Relaxed crystal structures

Bi2P4O13 (C2/c), relaxed in HSE06:
{"group": "C2/c", "cell": {"a": 12.09, "b": 6.932, "c": 13.365, "beta": 105.91}, "sites": [["Bi", "8f", 0.1995, -0.0018, 0.0635], ["P", "8f", 0.0105, 0.3533, 0.3625], ["P", "8f", 0.228, 0.492, 0.1579], ["O", "4e", 0, 0.266, 0.25], ["O", "8f", 0.0018, 0.1908, 0.4325], ["O", "8f", 0.0952, 0.4956, 0.1557], ["O", "8f", 0.1117, 0.4873, 0.392], ["O", "8f", 0.2042, 0.0077, 0.7293], ["O", "8f", 0.2489, 0.1817, 0.9026], ["O", "8f", 0.2461, 0.3304, 0.5982]]}

Pb3Bi(PO4)3 (Cc), relaxed in HSE06:
{"group": "Cc", "cell": {"a": 10.5, "b": 14.819, "c": 9.076, "beta": 125.27}, "sites": [["Pb", "4a", 0, 0.0044, 0], ["Pb", "4a", 0.0848, 0.4253, 0.8523], ["Pb", "4a", 0.101, 0.2525, 0.1902], ["Bi", "4a", 0.3359, 0.1649, 0.8478], ["P", "4a", 0.2504, 0.3702, 0.5999], ["P", "4a", 0.3147, 0.0616, 0.4758], ["P", "4a", 0.4461, 0.3098, 0.2174], ["O", "4a", 0.0453, 0.1262, 0.6866], ["O", "4a", 0.0802, 0.345, 0.4414], ["O", "4a", 0.159, 0.0767, 0.2944], ["O", "4a", 0.2554, 0.4048, 0.762], ["O", "4a", 0.2719, 0.3336, 0.0933], ["O", "4a", 0.2915, 0.0726, 0.6293], ["O", "4a", 0.304, 0.4442, 0.5294], ["O", "4a", 0.3505, 0.2842, 0.6524], ["O", "4a", 0.3731, 0.0368, -0.0079], ["O", "4a", 0.4398, 0.1261, 0.5026], ["O", "4a", 0.4684, 0.2123, 0.1749], ["O", "4a", 0.5011, 0.3192, 0.4145]]}

ErBiO3 (Ibca), relaxed in HSE06:
{"group": "Ibca", "cell": {"a": 10.735, "b": 10.732, "c": 10.891}, "sites": [["Er", "8b", 0.25, 0.25, 0.25], ["Er", "8c", 0.9634, 0, 0.25], ["Bi", "8d", 0.25, 0.9676, 0], ["Bi", "8e", 0, 0.25, 0.9648], ["O", "16f", 0.3887, 0.1502, 0.3725], ["O", "16f", 0.3837, 0.3892, 0.1602], ["O", "16f", 0.1553, 0.3796, 0.3827]]}

La3BiO6 (C2/c), relaxed in HSE06:
{"group": "C2/c", "cell": {"a": 13.875, "b": 16.622, "c": 7.065, "beta": 110.28}, "sites": [["Bi", "8f", 0.1279, 0.0906, 0.9826], ["La", "8f", 0.1238, 0.3232, -0.0036], ["La", "8f", 0.1139, 0.5629, -0.0155], ["La", "8f", 0.1271, 0.7881, -0.0021], ["O", "8f", 0.1745, 0.1854, 0.8555], ["O", "8f", 0.0736, 0.1721, 0.1401], ["O", "8f", 0.278, 0.0644, 0.1428], ["O", "8f", 0.305, 0.8189, 0.1159], ["O", "8f", 0.9414, 0.319, 0.8831], ["O", "8f", 0.9319, 0.5595, 0.8791]]}

Si5O(PO4)6 (R-3), relaxed in HSE06:
{"group": "R-3", "cell": {"a": 7.908, "c": 24.131}, "sites": [["Si", "3a", 0, 0, 0], ["Si", "6c", 0, 0, 0.1805], ["Si", "6c", 0, 0, 0.434], ["P", "18f", 0.0182, 0.2849, 0.9075], ["O", "3b", 0, 0, 0.5], ["O", "18f", 0.0137, 0.816, 0.4101], ["O", "18f", 0.0631, 0.2076, 0.9592], ["O", "18f", 0.0748, 0.8705, 0.7774], ["O", "18f", 0.0782, 0.8675, 0.1381]]}
